Relaxed surfaces of IrGa2Cu3O6 (C2/m)

Miller indices refer to the conventional cell with roughly a = 5.2 Å, b = 9.1 Å, c = 6.0 Å, beta = 107.1°. A slab's termination, or an adsorbate's site, needn't be the most stable one. Unless it was free, the lattice is the bulk crystal's, which may come from another functional.

A (010) slab with CO added as an adsorbate (1 C, 6 Cu, 4 Ga, 2 Ir and 13 O atoms), relaxed in r2SCAN with the first 8 atoms held:
26
Lattice="5.2485 0 0 1.7551 5.6875 0 0 0 21.9851" pbc="T T F"
O 3.702 0.988 5.899
O 3.299 4.702 5.899
Cu 3.501 2.845 6.079
Ga 5.247 0.001 6.152
Ir 2.623 0.001 7.409
O 0.856 1.024 7.53
O 6.145 4.666 7.53
Cu 6.124 2.845 7.575
Cu 3.501 2.845 8.853
Ga 5.247 0.001 9.049
O 3.545 0.99 8.977
O 3.456 4.7 8.977
Ga 2.623 0.001 10.444
O 0.921 0.993 10.511
Cu 6.125 2.845 10.533
O 6.081 4.697 10.512
O 3.491 1.074 11.947
O 3.511 4.615 11.947
Ir 5.248 0.001 12.076
Cu 3.502 2.845 12.873
Ga 2.623 0.001 13.274
Cu 6.126 2.845 13.452
O 1.074 0.983 13.585
O 5.928 4.706 13.585
C 3.511 2.838 14.681
O 3.513 2.829 15.821

A (010) slab with CO added as an adsorbate (1 C, 6 Cu, 4 Ga, 2 Ir and 13 O atoms), relaxed in r2SCAN with the first 8 atoms held:
26
Lattice="5.2485 0 0 1.7551 5.6875 0 0 0 21.9851" pbc="T T F"
O 3.702 0.988 5.899
O 3.299 4.702 5.899
Cu 3.501 2.845 6.079
Ga 5.247 0.001 6.152
Ir 2.623 0.001 7.409
O 0.856 1.024 7.53
O 6.145 4.666 7.53
Cu 6.124 2.845 7.575
Cu 3.504 2.848 8.906
O 3.545 0.991 8.973
O 3.458 4.704 8.981
Ga 5.248 0.003 9.054
Ga 2.624 0.011 10.438
O 0.921 0.999 10.503
Cu 6.113 2.852 10.521
O 6.082 4.705 10.514
O 3.484 1.056 11.929
Cu 3.543 2.871 11.865
O 3.529 4.686 11.964
Ir 5.248 0.018 12.088
Ga 2.623 0.062 13.34
O 1.087 1.011 13.583
O 5.91 4.768 13.61
Cu 5.509 2.842 13.881
C 4.186 2.447 15.058
O 3.418 2.079 15.815

A (010) slab with H2O added as an adsorbate (6 Cu, 4 Ga, 2 H, 2 Ir and 13 O atoms), relaxed in r2SCAN with the first 8 atoms held:
27
Lattice="5.2485 0 0 1.7551 5.6875 0 0 0 21.9851" pbc="T T F"
O 3.702 0.988 5.899
O 3.299 4.702 5.899
Cu 3.501 2.845 6.079
Ga 5.247 0.001 6.152
Ir 2.623 0.001 7.409
O 0.856 1.024 7.53
O 6.145 4.666 7.53
Cu 6.124 2.845 7.575
Cu 3.496 2.844 8.906
Ga 5.247 0.008 9.045
O 3.541 0.989 8.98
O 3.458 4.701 8.983
O 0.922 0.994 10.5
O 6.087 4.696 10.488
Ga 4.375 5.681 10.452
Cu 0.887 2.844 10.555
O 3.469 1.023 11.939
Cu 3.506 2.856 11.907
O 3.532 4.682 12.002
Ir 1.756 5.668 12.059
Cu 0.884 2.789 13.348
Ga 2.687 0.066 13.407
O 5.94 4.609 13.505
O 1.017 0.935 13.62
H 4.672 0.961 14.634
O 3.724 1.109 14.889
H 3.581 2.064 14.853

A (010) slab with H2O added as an adsorbate (6 Cu, 4 Ga, 2 H, 2 Ir and 13 O atoms), relaxed in r2SCAN with the first 8 atoms held:
27
Lattice="5.2485 0 0 1.7551 5.6875 0 0 0 21.9851" pbc="T T F"
O 3.702 0.988 5.899
O 3.299 4.702 5.899
Cu 3.501 2.845 6.079
Ga 5.247 0.001 6.152
Ir 2.623 0.001 7.409
O 0.856 1.024 7.53
O 6.145 4.666 7.53
Cu 6.124 2.845 7.575
Cu 3.498 2.846 8.914
Ga 5.246 0.014 9.033
O 3.537 0.99 8.983
O 3.462 4.702 8.995
Ga 2.61 0.004 10.473
O 0.918 1.003 10.475
Cu 0.879 2.847 10.533
O 6.09 4.697 10.471
O 3.436 1.011 11.956
Cu 3.515 2.857 11.972
Ir 6.989 5.656 12.027
O 3.539 4.701 12.079
Cu 6.062 2.781 13.307
O 6.034 4.571 13.449
Ga 2.784 0.03 13.506
O 0.889 0.92 13.629
H 0.303 0.715 14.386
O 3.4 0.865 15.004
H 2.847 1.577 15.338

A (010) slab (6 Cu, 4 Ga, 2 Ir and 12 O atoms), relaxed in r2SCAN with the first 8 atoms held:
24
Lattice="5.2485 0 0 1.7551 5.6875 0 0 0 21.9851" pbc="T T F"
O 3.702 0.988 5.899
O 3.299 4.702 5.899
Cu 3.501 2.845 6.079
Ga 5.247 0.001 6.152
Ir 2.623 0.001 7.409
O 0.856 1.024 7.53
O 6.145 4.666 7.53
Cu 6.124 2.845 7.575
Cu 3.5 2.845 8.9
O 3.544 0.989 8.978
O 3.457 4.7 8.978
Ga 5.247 0.001 9.05
Ga 2.623 0 10.435
O 0.92 0.989 10.508
O 6.081 4.7 10.508
Cu 6.125 2.845 10.587
Cu 3.499 2.845 11.911
O 3.479 1.024 11.955
O 3.521 4.666 11.955
Ir 5.247 0.001 12.077
Ga 2.623 0 13.334
Cu 6.125 2.844 13.397
O 1.078 0.988 13.585
O 5.923 4.701 13.585
